Relaxed crystal structures

Tl4Zr3Te8 (P4132), relaxed in r2SCAN+rVV10:
{"group": "P4_132", "cell": {"a": 12.687}, "sites": [["Tl", "4b", 0.875, 0.875, 0.875], ["Tl", "12d", 0.125, 0.1604, 0.4104], ["Zr", "12d", 0.125, 0.8997, 0.1497], ["Te", "8c", 0.1371, 0.1371, 0.1371], ["Te", "24e", 0.1332, 0.8972, 0.923]]}

Cs3NaZr2Te3I6 (P63/mmc), relaxed in r2SCAN+rVV10:
{"group": "P6_3/mmc", "cell": {"a": 8.272, "c": 20.919}, "sites": [["Cs", "2b", 0, 0, 0.25], ["Cs", "4f", "1/3", "2/3", 0.9149], ["Na", "2a", 0, 0, 0], ["Zr", "4f", "1/3", "2/3", 0.1714], ["Te", "6h", 0.4959, 0.9918, 0.25], ["I", "12k", 0.1709, 0.3418, 0.0859]]}

Cs2NaZrTeI5 (I4), relaxed in r2SCAN+rVV10:
{"group": "I4", "cell": {"a": 8.285, "c": 12.165}, "sites": [["Cs", "4b", 0, 0.5, 0.25], ["Na", "2a", 0, 0, 0.5127], ["Zr", "2a", 0, 0, 0.0299], ["Te", "2a", 0, 0, 0.2474], ["I", "2a", 0, 0, 0.768], ["I", "8c", 0.2854, 0.1967, -0.0006]]}

Ag3ZrTeI5 (Cm), relaxed in r2SCAN+rVV10:
{"group": "Cm", "cell": {"a": 7.44, "b": 12.913, "c": 7.178, "beta": 88.63}, "sites": [["Zr", "2a", 0, 0, 0], ["Te", "2a", 0.3195, 0, 0.1924], ["I", "4b", 0.7937, 0.172, 0.1915], ["I", "2a", 0.6673, 0, 0.7699], ["I", "4b", 0.145, 0.1615, 0.7609], ["Ag", "2a", 0.65, 0, 0.3914], ["Ag", "4b", 0.0825, 0.1127, 0.3994]]}

Cu3ZrTeI5 (Cm), relaxed in r2SCAN+rVV10:
{"group": "Cm", "cell": {"a": 7.194, "b": 12.963, "c": 6.68, "beta": 90.56}, "sites": [["Zr", "2a", 0, 0, 0], ["Te", "2a", 0.3332, 0, 0.2173], ["I", "4b", 0.8022, 0.1692, 0.2109], ["I", "2a", 0.6607, 0, 0.7431], ["I", "4b", 0.1497, 0.1609, 0.7421], ["Cu", "2a", 0.6821, 0, 0.3624], ["Cu", "4b", 0.0861, 0.0995, 0.3895]]}

Cu3ZrTeI5 (P31), relaxed in r2SCAN+rVV10:
{"group": "P3_1", "cell": {"a": 7.338, "c": 20.03}, "sites": [["Zr", "3a", 0.0325, 0.0041, 0], ["Te", "3a", 0.3583, 0.0017, 0.0716], ["I", "3a", 1.0006, 0.3397, 0.0735], ["I", "3a", 0.6632, 0.6642, 0.0723], ["I", "3a", 0.6686, 0.0099, 0.2488], ["I", "3a", 0.3239, 0.3393, 0.2478], ["I", "3a", -0.005, 0.6901, 0.2491], ["Cu", "3a", 0.6892, 0.0003, 0.1214], ["Cu", "3a", 0.2229, 0.2093, 0.1293], ["Cu", "3a", 1.0143, 0.8017, 0.1294]]}

Cs3ZrTeI5 (Cmmm), relaxed in r2SCAN+rVV10:
{"group": "Cmmm", "cell": {"a": 7.984, "b": 19.201, "c": 12.307}, "sites": [["Cs", "8n", 0, 0.3561, 0.1991], ["Cs", "4j", 0, 0.137, 0.5], ["Zr", "4k", 0, 0, 0.1596], ["Te", "4g", 0.2552, 0, 0], ["I", "8o", 0.2493, 0, 0.3304], ["I", "8n", 0, 0.154, 0.1735], ["I", "4j", 0, 0.3285, 0.5]]}

Cs3ZrTeBr5 (Cmmm), relaxed in r2SCAN+rVV10:
{"group": "Cmmm", "cell": {"a": 7.649, "b": 18.022, "c": 11.867}, "sites": [["Cs", "8n", 0, 0.3537, 0.2104], ["Cs", "4j", 0, 0.1361, 0.5], ["Zr", "4k", 0, 0, 0.1674], ["Te", "4g", 0.2621, 0, 0], ["Br", "8o", 0.2433, 0, 0.3293], ["Br", "8n", 0, 0.1501, 0.1816], ["Br", "4j", 0, 0.3277, 0.5]]}

Tl2Pb2ZrTe5 (P41), relaxed in r2SCAN+rVV10:
{"group": "P4_1", "cell": {"a": 10.189, "c": 12.885}, "sites": [["Zr", "4a", 0.1868, 0.0921, 0], ["Tl", "4a", 0.7768, 0.904, 0.0009], ["Tl", "4a", -0.0078, 0.5057, 0.0152], ["Pb", "4a", 0.3863, 0.7019, -0.0004], ["Pb", "4a", 0.5912, 0.2989, -0.004], ["Te", "4a", 0.089, 0.8256, 0.9806], ["Te", "4a", 0.913, 0.1954, 0.0203], ["Te", "4a", 0.4523, -0.0002, 0.0147], ["Te", "4a", 0.2926, 0.3657, 0.9994], ["Te", "4a", 0.6751, 0.5935, -0.0006]]}

Tl3PbZrTe4I (P41), relaxed in r2SCAN+rVV10:
{"group": "P4_1", "cell": {"a": 10.336, "c": 13.035}, "sites": [["Zr", "4a", 0.1915, 0.0824, 0], ["Tl", "4a", 0.7753, 0.899, -0.0057], ["Pb", "4a", 1.0104, 0.4701, 0.0194], ["Tl", "4a", 0.367, 0.6741, -0.012], ["Tl", "4a", 0.5944, 0.2702, 0.9977], ["Te", "4a", 0.0792, 0.8161, 0.977], ["Te", "4a", 0.9212, 0.1869, 0.0188], ["Te", "4a", 0.4502, -0.0164, 0.0088], ["Te", "4a", 0.2815, 0.3456, 0.9919], ["I", "4a", 0.6995, 0.5839, -0.0069]]}

Tl3PbZrSe4I (P41), relaxed in r2SCAN+rVV10:
{"group": "P4_1", "cell": {"a": 9.945, "c": 12.435}, "sites": [["Zr", "4a", 0.1835, 0.0699, 0], ["Tl", "4a", 0.7681, 0.9011, 0.9891], ["Pb", "4a", 0.019, 0.4459, 0.0252], ["Tl", "4a", 0.3413, 0.6627, 0.9843], ["Tl", "4a", 0.5899, 0.2448, 1.0051], ["Se", "4a", 0.0631, 0.822, 0.9694], ["Se", "4a", 0.9252, 0.1777, 0.0229], ["Se", "4a", 0.4267, 0.9636, 0.0035], ["Se", "4a", 0.2791, 0.3181, 0.9927], ["I", "4a", 0.692, 0.5707, 0.9946]]}

Tl3ZrSnSe4I (P21), relaxed in r2SCAN+rVV10:
{"group": "P2_1", "cell": {"a": 9.926, "b": 12.28, "c": 10.014, "beta": 89.61}, "sites": [["Tl", "2a", 0.0951, 0, 0.2402], ["Tl", "2a", 0.2176, 0.729, 0.6196], ["Tl", "2a", 0.2478, 0.4562, 0.929], ["Tl", "2a", 0.3417, 0.9707, 0.8064], ["Tl", "2a", 0.3714, 0.2625, 0.1458], ["Tl", "2a", 0.3882, 0.7527, 0.2823], ["Sn", "2a", 0.0533, 0.198, 0.9123], ["Sn", "2a", 0.4347, 0.4523, 0.4844], ["Zr", "2a", 0.0713, 0.4853, 0.3362], ["Zr", "2a", 0.1959, 0.2178, 0.552], ["Se", "2a", 0.0394, 0.981, 0.903], ["Se", "2a", 0.0586, 0.7121, 0.3338], ["Se", "2a", 0.0825, 0.2636, 0.3115], ["Se", "2a", 0.1727, 0.0022, 0.5341], ["Se", "2a", 0.1814, 0.449, 0.5876], ["Se", "2a", 0.3084, 0.2137, 0.7922], ["Se", "2a", 0.3224, 0.51, 0.248], ["Se", "2a", 0.4387, 0.2315, 0.4402], ["I", "2a", 0.2694, 0.7188, 0.9521], ["I", "2a", 0.42, -0.0005, 0.137]]}

Tl3PbZrTe4I (C2/c), relaxed in r2SCAN+rVV10:
{"group": "C2/c", "cell": {"a": 8.338, "b": 22.591, "c": 7.794, "beta": 108.1}, "sites": [["Zr", "4e", 0, 0.0523, 0.25], ["Pb", "4e", 0, 0.2447, 0.25], ["Tl", "4e", 0, 0.4432, 0.25], ["Tl", "4e", 0, 0.6337, 0.25], ["Tl", "4e", 0, 0.8607, 0.25], ["Te", "8f", 0.2114, 0.0362, 0.0093], ["Te", "8f", 0.2147, 0.1452, 0.463], ["I", "4c", 0.25, 0.25, 0]]}

Tl3PbZrTe4I (P21/c), relaxed in r2SCAN+rVV10:
{"group": "P2_1/c", "cell": {"a": 20.434, "b": 9.022, "c": 7.6, "beta": 98.25}, "sites": [["Tl", "4e", -0.0021, 0.8772, 0.7307], ["Tl", "4e", 0.387, 0.8797, 0.5601], ["Tl", "4e", 0.3883, 0.3739, 0.5317], ["Zr", "4e", 0.1944, 0.8763, 0.1482], ["Pb", "4e", 0.1921, 0.3734, 0.1454], ["Te", "4e", 0.113, 0.8541, 0.4362], ["Te", "4e", 0.1067, 0.1006, 0.9701], ["Te", "4e", 0.2748, 0.858, 0.8569], ["Te", "4e", 0.2791, 0.105, 0.3239], ["I", "4e", 0.4951, 0.8746, 0.256]]}
